Relaxed structures from a DFT study of cyclo[CH2CH2CH2CH2CH2CH] adsorbed on Ru(10-15)

They can include metastable forms and reference structures, such as a clean host or a free molecule. Learned potentials proposed many of the starting structures, and made any amorphous part.

A slab (C6H11Ru80), relaxed in rev-vdW-DF2 with the first 40 atoms held:
97
Lattice="12.5651 0 0 -1.1695 10.7792 0 0 0 25" pbc="T T F"
Ru 6.883 0.747 6
Ru 6.591 3.442 6
Ru 6.299 6.136 6
Ru 6.006 8.831 6
Ru 0.308 0.034 6.134
Ru 0.016 2.728 6.134
Ru -0.276 5.423 6.134
Ru -0.569 8.118 6.134
Ru 4.544 1.856 6.803
Ru 4.252 4.551 6.803
Ru 3.96 7.246 6.803
Ru 3.667 9.941 6.803
Ru 10.535 1.143 6.937
Ru 10.242 3.838 6.937
Ru 9.95 6.533 6.937
Ru 9.657 9.227 6.937
Ru 2.498 0.271 7.607
Ru 2.205 2.966 7.607
Ru 1.913 5.661 7.607
Ru 1.621 8.355 7.607
Ru 8.196 2.252 7.741
Ru 7.903 4.947 7.741
Ru 7.611 7.642 7.741
Ru 7.318 10.337 7.741
Ru 0.159 1.381 8.411
Ru -0.134 4.075 8.411
Ru -0.426 6.77 8.411
Ru -0.718 9.465 8.411
Ru 6.149 0.667 8.544
Ru 5.857 3.362 8.544
Ru 5.564 6.057 8.544
Ru 5.272 8.752 8.544
Ru 10.385 2.49 9.214
Ru 10.092 5.185 9.214
Ru 9.8 7.88 9.214
Ru 9.508 10.574 9.214
Ru 3.81 1.777 9.348
Ru 3.518 4.471 9.348
Ru 3.225 7.166 9.348
Ru 2.933 9.861 9.348
Ru 8.341 0.906 10.014
Ru 8.055 3.602 10.011
Ru 7.764 6.293 10.008
Ru 7.468 8.989 10.015
Ru 1.76 0.191 10.108
Ru 1.475 2.887 10.111
Ru 1.184 5.581 10.112
Ru 0.892 8.273 10.114
Ru 6.003 2.016 10.791
Ru 5.71 4.708 10.791
Ru 5.414 7.411 10.787
Ru 5.122 10.097 10.793
Ru 11.967 1.299 10.93
Ru 11.678 3.995 10.934
Ru 11.385 6.689 10.932
Ru 11.092 9.38 10.932
Ru 3.915 0.427 11.611
Ru 3.638 3.115 11.648
Ru 9.622 2.407 11.746
Ru 9.34 5.103 11.741
Ru 3.34 5.82 11.66
Ru 9.044 7.797 11.743
Ru 3.052 8.521 11.653
Ru 8.745 10.496 11.743
Ru 1.572 1.534 12.318
Ru 1.288 4.228 12.325
Ru 0.993 6.92 12.325
Ru 0.704 9.616 12.322
Ru 7.575 0.826 12.459
Ru 7.259 3.509 12.47
Ru 6.96 6.211 12.467
Ru 6.701 8.891 12.465
Ru 11.886 2.652 13.077
Ru 11.598 5.349 13.079
Ru 11.3 8.041 13.079
Ru 11.004 10.74 13.076
Ru 5.029 4.639 13.221
Ru 4.735 7.312 13.219
Ru 5.295 1.973 13.253
Ru 4.425 10.027 13.324
H 1.561 9.534 14.702
H 5.32 9.517 14.839
C 5.08 0.53 15.019
H 2.99 1.115 15.018
H 5.51 1.592 15.169
H 3.219 8.114 15.359
C 3.673 0.476 15.604
C 4.878 10.323 15.626
C 1.933 9.838 15.704
H 6.995 0.013 15.93
C 2.958 8.794 16.2
H 1.045 9.86 16.355
H 3.718 0.926 16.617
C 4.253 9.432 16.703
H 2.522 8.154 16.981
H 4.974 8.656 17.006
H 4.057 10.055 17.593

A slab (C6H11Ru80), relaxed in rev-vdW-DF2 with the first 40 atoms held:
97
Lattice="12.5651 0 0 -1.1695 10.7792 0 0 0 25" pbc="T T F"
Ru 6.883 0.747 6
Ru 6.591 3.442 6
Ru 6.299 6.136 6
Ru 6.006 8.831 6
Ru 0.308 0.034 6.134
Ru 0.016 2.728 6.134
Ru -0.276 5.423 6.134
Ru -0.569 8.118 6.134
Ru 4.544 1.856 6.803
Ru 4.252 4.551 6.803
Ru 3.96 7.246 6.803
Ru 3.667 9.941 6.803
Ru 10.535 1.143 6.937
Ru 10.242 3.838 6.937
Ru 9.95 6.533 6.937
Ru 9.657 9.227 6.937
Ru 2.498 0.271 7.607
Ru 2.205 2.966 7.607
Ru 1.913 5.661 7.607
Ru 1.621 8.355 7.607
Ru 8.196 2.252 7.741
Ru 7.903 4.947 7.741
Ru 7.611 7.642 7.741
Ru 7.318 10.337 7.741
Ru 0.159 1.381 8.411
Ru -0.134 4.075 8.411
Ru -0.426 6.77 8.411
Ru -0.718 9.465 8.411
Ru 6.149 0.667 8.544
Ru 5.857 3.362 8.544
Ru 5.564 6.057 8.544
Ru 5.272 8.752 8.544
Ru 10.385 2.49 9.214
Ru 10.092 5.185 9.214
Ru 9.8 7.88 9.214
Ru 9.508 10.574 9.214
Ru 3.81 1.777 9.348
Ru 3.518 4.471 9.348
Ru 3.225 7.166 9.348
Ru 2.933 9.861 9.348
Ru 8.346 0.91 10.007
Ru 8.057 3.602 10.01
Ru 7.761 6.293 10.006
Ru 7.472 8.989 10.008
Ru 1.768 0.189 10.118
Ru 1.472 2.882 10.117
Ru 1.184 5.581 10.12
Ru 0.883 8.271 10.112
Ru 6.004 2.018 10.793
Ru 5.712 4.711 10.796
Ru 5.418 7.405 10.794
Ru 5.122 10.1 10.794
Ru 11.971 1.298 10.944
Ru 11.673 3.999 10.943
Ru 11.1 9.389 10.941
Ru 11.386 6.694 10.95
Ru 3.925 0.427 11.646
Ru 3.632 3.12 11.646
Ru 3.346 5.812 11.64
Ru 3.046 8.512 11.649
Ru 9.625 2.406 11.744
Ru 9.335 5.109 11.737
Ru 9.045 7.805 11.72
Ru 8.742 10.497 11.722
Ru 1.569 1.525 12.332
Ru 1.28 4.229 12.326
Ru 1.027 6.896 12.322
Ru 0.73 9.635 12.306
Ru 7.549 0.82 12.469
Ru 7.257 3.515 12.473
Ru 6.966 6.211 12.472
Ru 6.666 8.909 12.469
Ru 11.884 2.66 13.085
Ru 11.603 5.322 13.092
Ru 10.989 10.732 13.105
Ru 5.319 1.941 13.229
Ru 5.029 4.637 13.231
Ru 4.735 7.331 13.228
Ru 11.329 8.094 13.165
Ru 4.445 10.027 13.231
H 8.512 6.971 14.648
H -0.219 7.688 14.667
C 10.61 9.125 14.894
H 8.459 9.328 14.902
H 10.514 5.939 15.045
H 10.813 10.253 15.018
C -0.814 8.339 15.489
C 9.243 8.825 15.492
C 8.93 7.325 15.611
H 0.016 8.977 15.827
C 10.154 6.464 15.975
H 8.131 7.192 16.357
C 11.318 7.289 16.515
H 9.212 9.283 16.502
H 9.884 5.656 16.671
H -0.394 6.643 16.773
H 11.015 7.812 17.439

A slab (C6H11Ru80), relaxed in rev-vdW-DF2 with the first 40 atoms held:
97
Lattice="12.5651 0 0 -1.1695 10.7792 0 0 0 25" pbc="T T F"
Ru 6.883 0.747 6
Ru 6.591 3.442 6
Ru 6.299 6.136 6
Ru 6.006 8.831 6
Ru 0.308 0.034 6.134
Ru 0.016 2.728 6.134
Ru -0.276 5.423 6.134
Ru -0.569 8.118 6.134
Ru 4.544 1.856 6.803
Ru 4.252 4.551 6.803
Ru 3.96 7.246 6.803
Ru 3.667 9.941 6.803
Ru 10.535 1.143 6.937
Ru 10.242 3.838 6.937
Ru 9.95 6.533 6.937
Ru 9.657 9.227 6.937
Ru 2.498 0.271 7.607
Ru 2.205 2.966 7.607
Ru 1.913 5.661 7.607
Ru 1.621 8.355 7.607
Ru 8.196 2.252 7.741
Ru 7.903 4.947 7.741
Ru 7.611 7.642 7.741
Ru 7.318 10.337 7.741
Ru 0.159 1.381 8.411
Ru -0.134 4.075 8.411
Ru -0.426 6.77 8.411
Ru -0.718 9.465 8.411
Ru 6.149 0.667 8.544
Ru 5.857 3.362 8.544
Ru 5.564 6.057 8.544
Ru 5.272 8.752 8.544
Ru 10.385 2.49 9.214
Ru 10.092 5.185 9.214
Ru 9.8 7.88 9.214
Ru 9.508 10.574 9.214
Ru 3.81 1.777 9.348
Ru 3.518 4.471 9.348
Ru 3.225 7.166 9.348
Ru 2.933 9.861 9.348
Ru 8.346 0.907 10.004
Ru 8.056 3.601 10.007
Ru 7.764 6.296 10.007
Ru 7.469 8.989 10.004
Ru 1.764 0.191 10.112
Ru 1.477 2.885 10.113
Ru 1.182 5.581 10.115
Ru 0.891 8.277 10.114
Ru 6.002 2.014 10.796
Ru 5.707 4.71 10.793
Ru 5.417 7.406 10.798
Ru 5.126 10.101 10.798
Ru 11.971 1.295 10.944
Ru 11.68 3.995 10.942
Ru 11.387 6.688 10.941
Ru 11.093 9.387 10.945
Ru 3.925 0.424 11.647
Ru 3.636 3.124 11.645
Ru 3.34 5.816 11.647
Ru 3.052 8.509 11.644
Ru 9.636 2.409 11.723
Ru 9.331 5.102 11.747
Ru 9.051 7.798 11.724
Ru 8.773 10.495 11.713
Ru 1.584 1.541 12.324
Ru 1.291 4.225 12.325
Ru 0.996 6.927 12.326
Ru 0.708 9.612 12.324
Ru 7.551 0.828 12.472
Ru 7.256 3.52 12.469
Ru 6.965 6.205 12.468
Ru 6.675 8.899 12.473
Ru 11.875 2.678 13.099
Ru 11.601 5.349 13.089
Ru 11.295 8.015 13.099
Ru 11.075 10.746 13.13
Ru 5.32 1.941 13.229
Ru 5.029 4.637 13.231
Ru 4.736 7.33 13.232
Ru 4.444 10.026 13.23
H 9.019 0.94 14.498
H 8.101 9.171 14.499
H 11.141 2.06 15.095
H 10.395 8.488 15.092
C 10.448 10.688 15.113
H 0.134 0.015 15.384
C 9.328 0.949 15.568
C 10.842 1.112 15.634
C 8.403 9.225 15.571
C 9.921 9.357 15.636
H 8.829 1.819 16.024
H 8.081 8.277 16.03
H 6.61 10.313 16.107
C 7.703 10.421 16.215
H 11.142 1.315 16.685
H 10.254 9.218 16.686
H 7.916 10.443 17.3

A slab (C6H11Ru80), relaxed in rev-vdW-DF2 with the first 40 atoms held:
97
Lattice="12.5651 0 0 -1.1695 10.7792 0 0 0 25" pbc="T T F"
Ru 6.883 0.747 6
Ru 6.591 3.442 6
Ru 6.299 6.136 6
Ru 6.006 8.831 6
Ru 0.308 0.034 6.134
Ru 0.016 2.728 6.134
Ru -0.276 5.423 6.134
Ru -0.569 8.118 6.134
Ru 4.544 1.856 6.803
Ru 4.252 4.551 6.803
Ru 3.96 7.246 6.803
Ru 3.667 9.941 6.803
Ru 10.535 1.143 6.937
Ru 10.242 3.838 6.937
Ru 9.95 6.533 6.937
Ru 9.657 9.227 6.937
Ru 2.498 0.271 7.607
Ru 2.205 2.966 7.607
Ru 1.913 5.661 7.607
Ru 1.621 8.355 7.607
Ru 8.196 2.252 7.741
Ru 7.903 4.947 7.741
Ru 7.611 7.642 7.741
Ru 7.318 10.337 7.741
Ru 0.159 1.381 8.411
Ru -0.134 4.075 8.411
Ru -0.426 6.77 8.411
Ru -0.718 9.465 8.411
Ru 6.149 0.667 8.544
Ru 5.857 3.362 8.544
Ru 5.564 6.057 8.544
Ru 5.272 8.752 8.544
Ru 10.385 2.49 9.214
Ru 10.092 5.185 9.214
Ru 9.8 7.88 9.214
Ru 9.508 10.574 9.214
Ru 3.81 1.777 9.348
Ru 3.518 4.471 9.348
Ru 3.225 7.166 9.348
Ru 2.933 9.861 9.348
Ru 8.344 0.909 10.008
Ru 8.055 3.603 10.009
Ru 7.764 6.296 10.007
Ru 7.471 8.988 10.011
Ru 1.764 0.191 10.113
Ru 1.475 2.882 10.119
Ru 1.183 5.58 10.116
Ru 0.891 8.273 10.116
Ru 6.003 2.015 10.795
Ru 5.711 4.71 10.794
Ru 5.421 7.403 10.795
Ru 5.126 10.1 10.795
Ru 11.963 1.31 10.922
Ru 11.672 3.998 10.945
Ru 11.388 6.685 10.943
Ru 11.098 9.401 10.941
Ru 3.628 3.118 11.647
Ru 3.342 5.814 11.648
Ru 3.057 8.505 11.639
Ru 3.927 0.427 11.653
Ru 9.627 2.413 11.729
Ru 9.334 5.107 11.742
Ru 9.044 7.796 11.733
Ru 8.742 10.498 11.715
Ru 1.574 1.527 12.324
Ru 1.28 4.218 12.325
Ru 0.996 6.925 12.323
Ru 0.744 9.611 12.308
Ru 7.549 0.82 12.472
Ru 7.254 3.514 12.472
Ru 6.968 6.211 12.471
Ru 6.673 8.904 12.473
Ru 11.894 2.662 13.088
Ru 11.597 5.353 13.09
Ru 11.335 8.048 13.104
Ru 5.321 1.943 13.231
Ru 5.025 4.634 13.229
Ru 4.74 7.329 13.23
Ru 4.446 10.025 13.23
Ru 10.987 10.677 13.154
H 10.85 0.291 14.431
H 1.928 1.076 15.038
H 11.17 8.512 15.037
C 11.359 9.645 14.973
H -0.074 2.134 15.283
C 10.107 10.406 15.338
H 0.911 9.491 15.379
H 9.234 9.752 15.484
C 0.021 9.977 15.811
C 1.434 0.707 15.957
C 0.141 1.519 16.198
C 11.483 0.644 16.463
H 10.581 1.263 16.581
H 2.15 0.872 16.778
H -0.115 9.53 16.817
H 0.272 2.251 17.007
H 11.617 0.084 17.406

A slab (C6H11Ru80), relaxed in rev-vdW-DF2 with the first 40 atoms held:
97
Lattice="12.5651 0 0 -1.1695 10.7792 0 0 0 25" pbc="T T F"
Ru 6.883 0.747 6
Ru 6.591 3.442 6
Ru 6.299 6.136 6
Ru 6.006 8.831 6
Ru 0.308 0.034 6.134
Ru 0.016 2.728 6.134
Ru -0.276 5.423 6.134
Ru -0.569 8.118 6.134
Ru 4.544 1.856 6.803
Ru 4.252 4.551 6.803
Ru 3.96 7.246 6.803
Ru 3.667 9.941 6.803
Ru 10.535 1.143 6.937
Ru 10.242 3.838 6.937
Ru 9.95 6.533 6.937
Ru 9.657 9.227 6.937
Ru 2.498 0.271 7.607
Ru 2.205 2.966 7.607
Ru 1.913 5.661 7.607
Ru 1.621 8.355 7.607
Ru 8.196 2.252 7.741
Ru 7.903 4.947 7.741
Ru 7.611 7.642 7.741
Ru 7.318 10.337 7.741
Ru 0.159 1.381 8.411
Ru -0.134 4.075 8.411
Ru -0.426 6.77 8.411
Ru -0.718 9.465 8.411
Ru 6.149 0.667 8.544
Ru 5.857 3.362 8.544
Ru 5.564 6.057 8.544
Ru 5.272 8.752 8.544
Ru 10.385 2.49 9.214
Ru 10.092 5.185 9.214
Ru 9.8 7.88 9.214
Ru 9.508 10.574 9.214
Ru 3.81 1.777 9.348
Ru 3.518 4.471 9.348
Ru 3.225 7.166 9.348
Ru 2.933 9.861 9.348
Ru 8.349 0.905 10.008
Ru 8.058 3.602 10.01
Ru 7.761 6.298 10.007
Ru 7.472 8.991 10.011
Ru 1.764 0.194 10.118
Ru 1.474 2.881 10.112
Ru 1.181 5.585 10.112
Ru 0.889 8.271 10.117
Ru 6.003 2.014 10.795
Ru 5.709 4.71 10.796
Ru 5.42 7.404 10.794
Ru 5.122 10.099 10.796
Ru 11.972 1.294 10.949
Ru 11.686 4.003 10.945
Ru 11.377 6.693 10.925
Ru 11.089 9.383 10.943
Ru 3.923 0.425 11.648
Ru 3.636 3.119 11.646
Ru 3.341 5.814 11.649
Ru 3.049 8.511 11.644
Ru 9.628 2.405 11.725
Ru 9.35 5.105 11.719
Ru 9.048 7.792 11.738
Ru 8.749 10.496 11.743
Ru 1.574 1.533 12.332
Ru 1.319 4.235 12.305
Ru 0.978 6.91 12.332
Ru 0.703 9.613 12.322
Ru 7.552 0.821 12.468
Ru 7.254 3.512 12.472
Ru 6.964 6.21 12.47
Ru 6.671 8.904 12.473
Ru 11.886 2.679 13.115
Ru 11.631 5.268 13.127
Ru 11.305 8.051 13.094
Ru 11.014 10.727 13.093
Ru 5.323 1.941 13.23
Ru 5.034 4.637 13.232
Ru 4.736 7.33 13.229
Ru 4.444 10.026 13.231
H 9.256 3.737 14.789
H 9.402 6.217 14.921
H 11.721 3.083 14.991
C 11.38 4.203 14.973
H -0.655 6.936 15.374
C 9.942 4.208 15.512
H 0.801 4.911 15.568
C 9.47 5.623 15.855
C -0.227 4.893 15.962
H 8.448 5.585 16.269
C 11.858 6.311 16.301
H 9.909 3.587 16.432
C 10.424 6.317 16.828
H -0.198 4.302 16.902
H -0.016 6.782 17.019
H 10.092 7.351 17.019
H 10.399 5.792 17.801
